Relaxed point defects in In4PSb3 (I-42m)

Each is one defect in a periodic cell, named by the atoms that it adds and removes. Nearby atoms may have rearranged, and its site needn't be the most stable one. Unless it was free, the lattice is the bulk crystal's, which may come from another functional.

One interstitial Sb atom (In24P6Sb19, charge +3), relaxed in r2SCAN+rVV10:
49
Lattice="3.1804 -9.5413 -6.3452 3.1804 9.5413 -6.3452 9.5413 -3.1804 6.3452" pbc="T T T"
Sb 6.336 -3.228 -9.55
Sb 9.55 -0.026 -9.49
In 4.729 1.645 -7.854
In 7.997 -1.653 -7.827
In 4.86 -4.866 -7.617
P 9.5 -3.138 -6.354
P 3.232 3.128 -6.377
Sb 6.327 6.347 -6.355
Sb 6.379 0.017 -6.286
Sb 12.734 0.011 -6.275
Sb 6.56 -6.51 -6.201
In 14.656 -4.442 -5.005
In 4.652 -1.732 -4.901
In 4.691 4.602 -4.87
In 8.108 -4.598 -4.814
In 10.985 -1.693 -4.85
In 8.128 1.717 -4.84
In 4.693 -8.037 -4.741
Sb 12.731 -6.355 -3.347
Sb 3.163 -0.027 -3.262
Sb 3.151 -6.336 -3.186
Sb 9.589 -6.332 -3.165
Sb 6.296 -3.243 -3.207
Sb 12.708 -3.225 -3.201
Sb 6.417 3.185 -3.168
Sb 9.55 -0.001 -3.144
Sb 9.528 6.36 -3.135
In 7.785 -1.519 -1.606
In 4.875 1.437 -1.633
In 11.182 -11.156 -1.516
In 7.874 -7.893 -1.469
In 4.847 -4.906 -1.482
In 1.524 -1.479 -1.548
In 11.325 1.416 -1.512
In 7.793 4.938 -1.465
In 11.03 -4.662 -1.273
P 12.704 -6.356 -0.116
P 6.212 -0.151 -0.128
P 0.16 0.185 -0.142
P 6.383 -6.364 -0.039
Sb 9.592 3.197 0
Sb 9.354 -3.031 0.176
In 7.629 1.301 1.329
In 11.249 -7.787 1.502
In 4.811 -1.552 1.536
In 11.279 -1.428 1.493
In 7.761 -4.928 1.565
Sb 9.556 0.072 3.142
Sb 9.533 -6.339 3.18

One interstitial Sb atom (In24P6Sb19, charge -1), relaxed in r2SCAN+rVV10:
49
Lattice="3.1804 -9.5413 -6.3452 3.1804 9.5413 -6.3452 9.5413 -3.1804 6.3452" pbc="T T T"
Sb 6.371 -3.027 -9.381
Sb 6.366 3.184 -9.432
In 8.426 -1.762 -7.891
In 4.621 -4.631 -7.833
In 4.498 1.917 -7.757
Sb 5.264 -0.62 -7.159
Sb 6.316 -6.397 -6.398
P 9.678 -3.446 -6.445
P 15.834 -3.177 -6.31
Sb 12.567 -0.101 -6.339
P 3.204 3.322 -6.142
Sb 7.526 -0.58 -5.543
In 7.983 -4.652 -4.93
In 4.2 -1.795 -4.88
In 10.784 -1.754 -4.888
In 8.312 1.961 -4.937
In 4.602 -8.055 -4.831
In 14.352 -4.55 -4.708
In 4.688 4.813 -4.675
Sb 6.327 -2.992 -3.366
Sb 6.44 -9.471 -3.257
Sb 9.515 -6.282 -3.237
Sb 12.579 -3.001 -3.184
Sb 6.426 3.153 -3.237
Sb 3.086 0.038 -3.109
Sb 9.673 0.169 -3.117
Sb 12.726 3.211 -3.132
In 4.975 -4.726 -1.616
In 7.903 -1.401 -1.603
In 11.204 -11.221 -1.482
In 7.904 -7.787 -1.531
In 11.254 -4.876 -1.539
In 4.92 1.476 -1.549
In 8.03 4.686 -1.534
In 1.454 -1.466 -1.416
In 11.35 1.523 -1.372
P 6.529 -6.143 -0.111
Sb 9.602 -3.102 -0.066
P 12.428 -6.602 -0.01
Sb 3.206 -3.173 0.003
P 6.403 0.004 -0.049
Sb 9.645 3.147 0.112
In 4.92 -1.455 1.448
In 7.962 -4.758 1.508
In 11.207 -1.424 1.538
In 7.803 1.51 1.501
In 11.054 -8.034 1.578
Sb 6.37 -3.166 3.154
Sb 9.483 0.033 3.187

One interstitial Sb atom (In24P6Sb19, charge -3), loosely relaxed in r2SCAN+rVV10:
49
Lattice="3.1804 -9.5413 -6.3452 3.1804 9.5413 -6.3452 9.5413 -3.1804 6.3452" pbc="T T T"
Sb 6.771 -3.371 -9.38
Sb 6.161 2.962 -9.286
In 4.672 -4.559 -7.91
In 3.995 1.026 -7.866
In 8.216 -1.609 -7.786
Sb 6.331 -0.028 -6.432
Sb 6.223 6.251 -6.361
Sb 6.296 -6.317 -6.29
P 3.179 -3.232 -6.301
Sb 12.594 0.128 -6.322
P 9.412 3.17 -6.253
P 9.5 -3.065 -6.139
In 4.776 -1.809 -4.896
In 4.659 4.305 -4.895
In 8.026 -4.66 -4.762
In 8.091 1.507 -4.78
In 4.64 -8.028 -4.718
In 11.049 -1.671 -4.6
Sb 13.605 -2.743 -4.346
Sb 12.965 -5.441 -4.056
Sb 3.3 0.092 -3.4
Sb 6.47 -9.456 -3.131
Sb 6.341 -3.194 -3.061
Sb 6.397 3.046 -3.137
Sb 9.626 -6.091 -2.973
Sb 9.494 6.322 -3.031
Sb 9.693 0.143 -2.922
In 1.675 -1.393 -1.729
In 7.855 -7.606 -1.464
In 4.772 -4.955 -1.505
In 7.802 -1.374 -1.459
In 7.537 5.039 -1.497
In 4.769 1.489 -1.44
In 11.171 -11.26 -1.285
In 11.608 -4.443 -1.338
In 11.406 1.948 -1.13
P 12.564 -0.14 -0.09
P 0.245 -0.001 -0.106
Sb 8.833 2.978 -0.104
Sb 9.339 -3.184 0.053
P 6.119 -0.131 0.051
In 12.24 3.995 0.783
In 11.025 -1.445 1.514
In 11.344 -7.984 1.551
In 7.744 -4.914 1.584
In 4.733 -1.669 1.56
In 7.412 1.349 1.706
Sb 9.632 -6.346 3.079
Sb 9.399 0.017 3.271

One interstitial Sb atom (In24P6Sb19, charge +2, atomic moments summing to 0.5 μB), loosely relaxed in r2SCAN+rVV10:
49
Lattice="3.1804 -9.5413 -6.3452 3.1804 9.5413 -6.3452 9.5413 -3.1804 6.3452" pbc="T T T"
Sb 6.403 -3.216 -9.538
Sb 9.494 -0.034 -9.476
Sb 6.323 3.219 -9.506
In 4.711 1.637 -7.869
In 8.017 -1.669 -7.767
In 4.85 -4.837 -7.612
P 3.198 -3.213 -6.368
P 3.243 3.129 -6.375
Sb 6.307 6.387 -6.358
P 9.531 -3.139 -6.302
Sb 6.358 0.012 -6.27
Sb 12.673 0.093 -6.278
P 9.481 3.207 -6.317
Sb 6.54 -6.479 -6.18
In 14.677 -4.451 -5.003
In 4.693 4.613 -4.869
In 8.101 -4.597 -4.785
In 4.651 -1.733 -4.842
In 11.04 -1.689 -4.817
In 8.075 1.717 -4.79
In 4.672 -8.013 -4.74
Sb 12.919 -6.615 -3.603
Sb 6.322 -3.213 -3.174
Sb 12.758 -3.232 -3.218
Sb 3.169 0.004 -3.242
Sb 9.548 -0.008 -3.152
Sb 9.448 -6.379 -3.126
Sb 6.375 3.193 -3.137
In 4.864 1.443 -1.574
In 11.139 -11.093 -1.482
In 7.729 -7.846 -1.454
In 4.832 -4.866 -1.478
In 11.18 -4.862 -1.456
In 7.845 -1.538 -1.549
In 1.493 -1.423 -1.548
In 11.343 1.391 -1.539
In 7.78 4.977 -1.498
P 6.241 -0.149 -0.114
P 0.128 0.236 -0.143
Sb 9.626 3.215 -0.117
Sb 9.492 -3.177 0.041
In 11.272 -1.49 1.424
In 7.53 1.373 1.392
In 11.235 -7.772 1.54
In 7.78 -4.885 1.53
In 4.799 -1.514 1.537
Sb 9.585 0.016 3.099
Sb 9.514 -6.312 3.192
Sb 6.361 -3.138 3.192

One interstitial Sb atom (In24P6Sb19, charge -2, atomic moments summing to 0.5 μB), loosely relaxed in r2SCAN+rVV10:
49
Lattice="3.1804 -9.5413 -6.3452 3.1804 9.5413 -6.3452 9.5413 -3.1804 6.3452" pbc="T T T"
Sb 9.561 0.028 -9.455
Sb 6.395 -3.349 -9.441
Sb 6.161 2.996 -9.289
In 8.061 -1.707 -7.86
In 4.072 1.084 -7.935
In 4.638 -4.717 -7.675
Sb 6.313 -0.034 -6.44
Sb 6.258 6.293 -6.362
P 9.426 3.181 -6.27
Sb 6.349 -6.381 -6.175
P 3.156 -3.212 -6.247
P 9.45 -3.119 -6.231
In 4.769 -1.79 -4.87
In 4.638 4.42 -4.864
In 8.014 1.585 -4.818
In 4.588 -8.058 -4.699
In 8.052 -4.644 -4.709
In 11.015 -1.706 -4.727
Sb 13.581 -2.765 -4.414
Sb 13.069 -5.444 -3.817
Sb 3.34 0.144 -3.398
Sb 6.393 3.128 -3.094
Sb 9.5 6.334 -3.052
Sb 6.342 -3.176 -3.043
Sb 9.589 0.061 -3.044
Sb 9.618 -6.095 -2.92
In 1.73 -1.324 -1.73
In 7.804 -7.666 -1.486
In 4.78 -4.947 -1.506
In 11.168 -11.227 -1.357
In 7.79 -1.39 -1.414
In 4.805 1.511 -1.424
In 11.359 1.666 -1.366
In 7.699 4.982 -1.404
In 11.6 -4.398 -1.299
P 12.628 -0.152 -0.067
P 0.219 0.05 -0.148
Sb 9.43 -9.412 0.011
Sb 9.086 2.977 0.013
Sb 9.364 -3.162 0.091
P 6.166 -0.075 0.081
In 12.346 3.912 0.429
In 11.049 -1.409 1.534
In 11.313 -7.962 1.57
In 7.751 -4.915 1.584
In 4.746 -1.613 1.578
In 7.464 1.409 1.731
Sb 9.641 -6.312 3.118
Sb 9.421 0.046 3.281

One interstitial Sb atom (In24P6Sb19, charge -4, atomic moments summing to 0.5 μB), loosely relaxed in r2SCAN+rVV10:
49
Lattice="3.1804 -9.5413 -6.3452 3.1804 9.5413 -6.3452 9.5413 -3.1804 6.3452" pbc="T T T"
Sb 6.723 -3.305 -9.357
Sb 6.147 2.948 -9.335
In 4.632 -4.548 -7.923
In 4.008 1.033 -7.893
In 8.233 -1.614 -7.731
Sb 6.36 0.01 -6.419
Sb 6.294 -6.3 -6.312
Sb 12.543 0.156 -6.313
Sb 6.206 6.23 -6.347
P 9.406 3.176 -6.242
P 9.539 -3.054 -6.087
In 4.783 -1.788 -4.923
In 8.018 -4.647 -4.77
In 4.621 4.332 -4.828
In 4.669 -8.031 -4.735
In 8.114 1.504 -4.729
In 11.075 -1.665 -4.514
Sb 13.637 -2.777 -4.441
Sb 12.916 -5.46 -4.185
Sb 3.307 0.102 -3.408
Sb 6.466 -9.463 -3.113
Sb 6.317 -3.2 -3.065
Sb 6.403 3.079 -3.12
Sb 9.633 -6.103 -3.015
Sb 9.49 6.316 -3.015
Sb 9.711 0.156 -2.852
In 1.705 -1.418 -1.747
In 7.841 -7.57 -1.474
In 4.746 -4.977 -1.501
In 11.601 -4.404 -1.452
In 7.801 -1.4 -1.45
In 4.783 1.493 -1.444
In 7.56 5.036 -1.438
In 11.124 -11.29 -1.194
In 11.481 1.944 -1.074
Sb 8.825 2.837 -0.241
P 0.305 -0.006 -0.127
P 12.7 -6.365 0.01
P 6.096 -0.161 0.045
P 12.592 -0.14 -0.041
Sb 9.357 -3.197 0.06
In 12.254 4.027 0.779
In 11.344 -7.966 1.507
In 11.009 -1.425 1.532
In 7.748 -4.91 1.597
In 4.715 -1.686 1.573
In 7.413 1.328 1.679
Sb 9.639 -6.361 3.08
Sb 9.356 -0.007 3.308

One interstitial In atom (In25P6Sb18, charge +3), relaxed in r2SCAN+rVV10:
49
Lattice="3.1804 -9.5413 -6.3452 3.1804 9.5413 -6.3452 9.5413 -3.1804 6.3452" pbc="T T T"
P 6.393 -0.027 -12.653
Sb 6.341 -3.182 -9.527
Sb 9.535 -0.012 -9.464
Sb 6.373 3.149 -9.51
In 7.996 -1.685 -7.838
In 4.668 1.731 -7.822
In 4.709 -4.499 -7.699
P 3.188 3.218 -6.358
P 9.54 3.151 -6.369
Sb 6.338 6.292 -6.373
Sb 6.31 -6.339 -6.289
P 9.462 -3.128 -6.299
Sb 6.339 0.024 -6.334
Sb 12.733 -0.01 -6.33
In 8.085 1.679 -4.867
In 4.664 -8.094 -4.799
In 8.001 -4.608 -4.811
In 14.417 -4.631 -4.803
In 11.024 -1.708 -4.838
In 4.652 -1.643 -4.819
In 4.649 4.641 -4.801
Sb 6.276 -3.189 -3.163
Sb 12.728 -3.129 -3.154
Sb 9.59 0.038 -3.206
Sb 6.39 3.165 -3.202
Sb 9.453 -6.327 -3.146
Sb 3.151 -0.014 -3.128
Sb 9.506 6.242 -3.107
In 7.764 -1.382 -1.685
In 11.329 -4.954 -1.62
In 7.85 -7.883 -1.468
In 4.876 -4.929 -1.5
In 1.466 -1.514 -1.475
In 11.257 1.49 -1.517
In 4.784 1.59 -1.546
In 11.269 -11.267 -1.403
In 7.645 4.85 -1.386
Sb 9.593 3.27 -0.066
Sb 9.49 -3.135 -0.048
P 6.338 0.072 -0.01
P 12.663 -6.295 0.068
In 11.27 -7.888 1.526
In 7.851 -5.005 1.518
In 4.72 -1.483 1.466
In 11.337 -1.463 1.505
In 7.865 1.702 1.482
In 7.86 -1.509 1.619
Sb 9.59 -6.396 3.17
Sb 9.624 0.072 3.219

One interstitial In atom (In25P6Sb18, charge +1), relaxed in r2SCAN+rVV10:
49
Lattice="3.1804 -9.5413 -6.3452 3.1804 9.5413 -6.3452 9.5413 -3.1804 6.3452" pbc="T T T"
Sb 6.383 -3.231 -9.516
Sb 9.566 -0.048 -9.5
In 4.683 1.682 -7.873
In 8.057 -1.707 -7.83
In 4.884 -4.887 -7.66
Sb 6.382 0.008 -6.354
P 3.201 3.162 -6.377
Sb 6.34 6.331 -6.377
P 9.554 -3.171 -6.336
Sb 6.574 -6.519 -6.191
In 14.609 -4.533 -4.972
In 4.672 -1.736 -4.926
In 8.1 1.687 -4.853
In 4.679 4.62 -4.856
In 4.699 -8.074 -4.771
In 8.152 -4.638 -4.794
In 11.052 -1.7 -4.845
Sb 3.179 -0.038 -3.282
Sb 3.175 -6.353 -3.201
Sb 9.589 -6.374 -3.157
In 12.748 -6.374 -3.247
Sb 6.327 -3.24 -3.235
Sb 12.728 -3.217 -3.18
Sb 9.553 -0.024 -3.18
Sb 6.392 3.157 -3.19
Sb 9.509 6.355 -3.143
In 1.521 -1.487 -1.569
In 7.793 -1.521 -1.601
In 4.872 1.413 -1.614
In 11.23 -11.201 -1.543
In 7.867 -7.874 -1.499
In 4.876 -4.908 -1.51
In 11.271 1.451 -1.531
In 7.811 4.879 -1.487
In 11.047 -4.687 -1.322
P 12.743 -6.365 -0.127
P 6.249 -0.133 -0.123
P 0.139 0.118 -0.121
Sb 9.574 -9.536 0.016
P 6.376 -6.378 -0.028
Sb 9.581 3.183 -0.026
Sb 9.364 -3.054 0.155
In 7.719 1.337 1.329
In 11.293 -7.798 1.461
In 4.837 -1.546 1.492
In 11.258 -1.437 1.496
In 7.769 -4.928 1.569
Sb 9.555 -6.379 3.146
Sb 9.569 0.04 3.159

In in place of one P atom (In25P5Sb18, charge -2), relaxed in r2SCAN+rVV10:
48
Lattice="3.1804 -9.5413 -6.3452 3.1804 9.5413 -6.3452 9.5413 -3.1804 6.3452" pbc="T T T"
Sb 6.339 -3.246 -9.454
In 8.108 -1.717 -7.899
In 4.651 1.717 -7.875
In 4.681 -4.757 -7.8
P 3.208 -3.202 -6.351
P 9.602 -3.144 -6.354
Sb 6.411 0.009 -6.413
Sb 6.343 6.322 -6.397
P 9.544 3.193 -6.297
Sb 6.418 -6.367 -6.247
In 8.134 -4.617 -4.859
In 4.728 -1.692 -4.907
In 14.383 -4.715 -4.762
In 11.084 -1.671 -4.835
In 8.048 1.695 -4.824
In 4.639 4.668 -4.844
In 4.696 -8.048 -4.733
Sb 3.226 -0.033 -3.263
Sb 9.539 -6.362 -3.168
Sb 6.372 -3.201 -3.194
Sb 9.545 -0.004 -3.168
Sb 6.35 3.19 -3.174
Sb 6.436 -9.505 -3.112
Sb 3.228 -6.314 -3.104
Sb 12.673 -3.217 -3.11
In 11.173 -11.183 -1.609
In 1.523 -1.539 -1.608
In 7.826 -1.491 -1.516
In 4.831 1.488 -1.53
In 11.234 1.515 -1.505
In 7.873 4.91 -1.539
In 7.85 -7.796 -1.438
In 4.917 -4.863 -1.442
In 11.201 -4.893 -1.445
Sb 9.545 -9.502 -0.039
Sb 9.496 -3.185 0.038
P 6.308 -0.017 -0.047
P 12.701 -0.003 -0.009
Sb 9.497 3.182 0.002
In 4.775 -1.47 1.434
In 7.783 1.49 1.427
In 11.281 -7.897 1.486
In 11.225 -1.473 1.516
In 7.817 -4.881 1.578
Sb 9.569 -6.425 3.103
Sb 6.286 -3.114 3.084
Sb 9.505 0.065 3.099
In 9.536 -3.174 6.307

In in place of one P atom (In25P5Sb18, charge -1, atomic moments summing to 0.6 μB), relaxed in r2SCAN+rVV10:
48
Lattice="3.1804 -9.5413 -6.3452 3.1804 9.5413 -6.3452 9.5413 -3.1804 6.3452" pbc="T T T"
Sb 6.339 -3.24 -9.451
In 8.099 -1.722 -7.884
In 4.654 1.706 -7.87
In 4.686 -4.738 -7.783
Sb 6.408 0.008 -6.401
Sb 6.294 6.375 -6.395
P 3.204 -3.197 -6.337
P 9.594 -3.146 -6.34
P 9.536 3.182 -6.315
In 3.182 9.54 -6.342
Sb 6.431 -6.351 -6.248
In 4.737 -1.703 -4.904
In 8.134 -4.617 -4.839
In 11.078 -1.682 -4.823
In 8.049 1.696 -4.825
In 4.634 4.673 -4.843
In 4.73 -8.025 -4.731
In 14.355 -4.725 -4.749
Sb 3.247 0.002 -3.277
Sb 12.71 3.095 -3.262
Sb 6.371 -3.196 -3.18
Sb 9.548 0.002 -3.171
Sb 6.353 3.199 -3.177
Sb 6.439 -9.517 -3.094
Sb 9.541 -6.364 -3.15
Sb 3.227 -6.318 -3.095
Sb 12.665 -3.22 -3.097
In 11.187 -11.202 -1.713
In 1.506 -1.517 -1.723
In 7.834 -1.486 -1.519
In 4.844 1.505 -1.522
In 11.22 1.509 -1.488
In 7.854 4.897 -1.51
In 7.873 -7.819 -1.433
In 11.201 -4.894 -1.433
In 4.9 -4.846 -1.443
Sb 9.595 -9.558 -0.022
Sb 9.497 -3.177 0.037
P 6.313 -0.017 -0.046
P 12.715 0.006 -0.021
Sb 9.486 3.168 0.022
In 4.777 -1.451 1.433
In 7.761 1.485 1.442
In 11.302 -7.9 1.493
In 7.81 -4.886 1.539
In 11.237 -1.463 1.489
Sb 6.26 -3.157 3.077
Sb 9.54 0.077 3.094

Sb in place of one In atom (In63P16Sb49, charge +2), relaxed in r2SCAN+rVV10:
128
Lattice="0 -12.7217 -12.6905 -12.7217 0 -12.6905 12.7217 0 -12.6905" pbc="T T T"
In -1.735 -11.082 -33.206
Sb 0.001 -12.717 -31.699
P -3.185 -9.548 -31.725
P 3.175 -9.544 -31.699
In -4.672 -11.037 -30.221
In 1.698 -11.019 -30.185
In -1.7 -8.072 -30.219
Sb 6.352 -9.557 -28.553
Sb 3.166 -6.367 -28.553
Sb -0.011 -9.54 -28.541
In -7.799 -11.333 -26.935
In -1.479 -11.254 -26.882
In 4.875 -11.249 -26.881
In -4.875 -7.84 -26.895
In 1.474 -7.844 -26.88
In -1.478 -4.897 -26.886
P -12.701 -12.703 -25.36
Sb 9.503 -9.551 -25.397
Sb -3.179 -9.54 -25.394
Sb 3.176 -9.546 -25.385
P -0.004 -6.368 -25.377
P 6.356 -6.366 -25.379
Sb 3.175 -3.216 -25.394
In -4.852 -11.251 -23.886
In 1.479 -11.244 -23.876
In 7.811 -11.244 -23.874
In -1.482 -7.849 -23.876
In 4.872 -7.848 -23.884
In -4.881 -4.882 -23.886
In 1.483 -4.91 -23.871
Sb -11.222 -11.222 -23.845
In -7.825 -7.825 -23.85
In -1.5 -1.501 -23.831
Sb -6.346 -9.552 -22.232
Sb -0.003 -9.547 -22.214
Sb 6.347 -9.542 -22.21
Sb 12.674 -9.485 -22.19
Sb -3.188 -6.366 -22.221
Sb 3.181 -6.377 -22.204
Sb 9.534 -6.371 -22.186
Sb -0.005 -3.212 -22.211
Sb 6.352 -3.184 -22.189
Sb 3.238 -0.047 -22.187
In 4.649 -11.029 -20.552
In -4.661 -8.061 -20.55
In -8.06 -4.661 -20.552
In -8.041 -10.956 -20.52
In -1.705 -11.015 -20.55
In 1.692 -8.075 -20.549
In 8.044 -8.081 -20.537
In -10.961 -8.038 -20.52
In -1.725 -4.677 -20.539
In 4.64 -4.672 -20.537
In -4.677 -1.728 -20.539
In 1.637 -1.731 -20.513
Sb -6.37 -6.37 -19.052
P -3.194 -9.549 -19.048
P 3.178 -9.546 -19.048
Sb -0.004 -6.368 -19.049
Sb 6.357 -6.362 -19.037
Sb 12.707 -6.371 -19.049
P -3.188 -3.19 -19.036
P 3.172 -3.183 -19.033
P 9.54 -3.18 -19.03
Sb 6.347 -0.014 -19.049
In 1.697 -11.027 -17.563
In -1.724 -8.053 -17.555
In -8.05 -1.726 -17.557
In -4.665 -11.021 -17.534
In -8.053 -8.051 -17.516
In 4.653 -8.069 -17.546
In -11.022 -4.662 -17.532
In -4.672 -4.673 -17.542
In 1.685 -4.673 -17.53
In 8.057 -4.661 -17.533
In -1.715 -1.717 -17.526
In 4.648 -1.699 -17.527
Sb -0.012 -9.546 -15.904
Sb 6.343 -9.534 -15.856
Sb -3.191 -6.366 -15.873
Sb 3.186 -6.381 -15.856
Sb 9.542 -6.36 -15.874
Sb -6.364 -3.19 -15.871
Sb -0.001 -3.181 -15.866
Sb 6.358 -3.181 -15.87
Sb 12.71 -3.175 -15.851
Sb -3.177 0 -15.869
Sb 3.177 -0.009 -15.853
Sb 9.543 -0.014 -15.857
In -1.495 -11.199 -14.217
In -4.905 -7.832 -14.218
In 1.391 -7.805 -14.242
In -7.831 -4.903 -14.217
In -1.5 -4.872 -14.22
In 4.88 -4.878 -14.204
In -11.194 -1.493 -14.214
In -4.866 -1.5 -14.222
In 1.466 -1.479 -14.193
In 7.825 -1.479 -14.196
Sb 3.188 -9.539 -12.775
P 6.354 -6.369 -12.705
P -0.022 -6.337 -12.696
Sb -3.183 -3.184 -12.691
Sb 3.177 -3.182 -12.705
Sb 9.547 -3.175 -12.71
P -6.329 -0.02 -12.697
P -0.002 -0.002 -12.686
P 6.351 -0.007 -12.689
In -1.543 -7.813 -11.259
In -7.808 -1.536 -11.26
In -4.884 -4.883 -11.194
In 1.468 -4.857 -11.198
In -1.481 -1.481 -11.191
In 4.868 -1.485 -11.188
Sb 3.168 -6.347 -9.54
Sb -0.006 -3.177 -9.52
Sb 6.355 -3.188 -9.534
Sb -3.175 -0.006 -9.517
Sb 3.175 -0.005 -9.522
Sb 9.51 -0.007 -9.52
In -1.704 -4.647 -7.855
In -4.649 -1.701 -7.854
In 1.706 -1.707 -7.86
P 3.174 -3.195 -6.357
Sb -0.004 -0.005 -6.366
Sb 6.355 -0.005 -6.361
In -1.693 -1.695 -4.848
Sb 3.18 -0.014 -3.215

One interstitial In atom (In65P16Sb48, charge +2, atomic moments summing to 0.6 μB), relaxed in r2SCAN+rVV10:
129
Lattice="0 -12.7217 -12.6905 -12.7217 0 -12.6905 12.7217 0 -12.6905" pbc="T T T"
In -1.699 -11.02 -33.231
Sb 0 -12.719 -31.723
P 3.148 -9.521 -31.685
In -4.648 -11.015 -30.242
In 1.685 -11.033 -30.195
In -1.704 -8.062 -30.244
Sb 0.007 -9.502 -28.549
Sb 6.362 -9.533 -28.539
In -4.92 -7.797 -27.069
In -1.335 -11.375 -26.985
In -7.846 -11.27 -26.902
In 4.889 -11.242 -26.884
In 1.514 -7.825 -26.882
In -1.451 -4.871 -26.903
Sb -3.136 -9.58 -25.527
P 6.365 -12.709 -25.372
Sb 3.197 -9.533 -25.384
P 0.034 -6.332 -25.398
P -0.004 0.001 -25.373
In -4.875 -11.333 -23.901
In -11.269 -11.237 -23.864
In 1.516 -11.236 -23.88
In 7.846 -11.228 -23.874
In -8.011 -7.863 -23.872
In -1.387 -7.84 -23.899
In 4.891 -7.837 -23.873
In 1.507 -4.871 -23.871
In -4.857 -4.711 -23.867
In -1.482 -1.459 -23.861
In -4.777 -7.945 -23.787
Sb 3.186 -12.713 -22.191
Sb 9.54 -12.71 -22.205
Sb 0.01 -9.564 -22.209
Sb 6.364 -9.538 -22.209
Sb 12.705 -9.533 -22.209
Sb 3.19 -6.358 -22.21
Sb 0.017 -3.165 -22.217
Sb 6.356 -3.186 -22.213
Sb 3.159 -0.013 -22.219
Sb -6.438 -9.638 -22.147
Sb -3.085 -6.284 -22.143
In 1.711 -8.06 -20.563
In 8.064 -8.062 -20.551
In -1.697 -11.02 -20.536
In 4.67 -11.009 -20.54
In -11.057 -8.073 -20.525
In 4.657 -4.656 -20.541
In -8.072 -4.648 -20.528
In -4.636 -1.677 -20.524
In 1.705 -1.706 -20.521
In -8.189 -11.129 -20.407
In -4.668 -8.057 -20.445
In -1.581 -4.546 -20.404
P 3.171 -9.54 -19.05
Sb 6.364 -6.358 -19.052
Sb 0.003 -12.72 -19.043
Sb 6.364 -12.716 -19.032
P -3.165 -9.556 -19.014
P 9.544 -9.538 -19.047
Sb 0.023 -6.389 -19.005
Sb -6.381 -6.339 -19.011
P -3.187 -3.154 -18.991
P 3.187 -3.182 -19.025
Sb 6.383 -0.012 -19.015
In 4.65 -8.051 -17.568
In 8.05 -4.637 -17.566
In -4.665 -11.013 -17.507
In 1.698 -11.015 -17.542
In -8.063 -8.059 -17.501
In -1.703 -8.066 -17.503
In -4.653 -4.661 -17.504
In 1.717 -4.657 -17.514
In -11.026 -4.649 -17.532
In -8.056 -1.696 -17.532
In -1.679 -1.686 -17.502
In 4.661 -1.705 -17.519
Sb -3.174 -12.715 -15.865
Sb -0.004 -9.559 -15.86
Sb 6.319 -9.574 -15.909
Sb -3.181 -6.365 -15.85
Sb 3.176 -6.386 -15.863
Sb -9.537 -6.335 -15.864
Sb 9.573 -6.311 -15.911
Sb -6.366 -3.18 -15.863
Sb 6.379 -3.17 -15.861
Sb -3.202 0 -15.859
Sb 3.191 0.001 -15.855
Sb 0.01 -3.188 -15.849
In -1.483 -11.247 -14.187
In -4.886 -7.833 -14.184
In 1.443 -7.834 -14.207
In -7.831 -4.877 -14.186
In -1.476 -4.887 -14.194
In 4.845 -4.845 -14.238
In -11.25 -1.467 -14.196
In -4.882 -1.503 -14.194
In 1.512 -1.502 -14.198
In 7.831 -1.443 -14.205
Sb 3.138 -9.581 -12.74
Sb -3.182 -9.538 -12.696
P -6.359 -6.355 -12.683
P -0.008 -6.363 -12.682
P 6.35 -6.347 -12.684
Sb -9.545 -3.17 -12.704
Sb -3.18 -3.191 -12.694
Sb 3.19 -3.185 -12.66
Sb 9.579 -3.137 -12.739
P -6.381 -0.031 -12.709
P 0.048 -0.036 -12.662
In -1.496 -7.838 -11.186
In -4.879 -4.882 -11.182
In 1.458 -4.876 -11.186
In -7.847 -1.497 -11.181
In -1.477 -1.505 -11.196
In 4.878 -1.45 -11.185
Sb -3.183 -6.358 -9.517
Sb 3.135 -6.337 -9.474
Sb -0.003 -3.179 -9.509
Sb 6.338 -3.132 -9.474
Sb -3.152 -0.006 -9.518
In -1.717 -4.652 -7.856
In -4.667 -1.703 -7.877
In 1.704 -1.701 -7.854
P -3.186 -3.159 -6.361
Sb -0.01 -6.344 -6.343
P 3.178 -3.171 -6.339
In -1.708 -1.688 -4.853
Sb -0.001 -3.158 -3.185
Sb 3.168 -0.003 -3.187
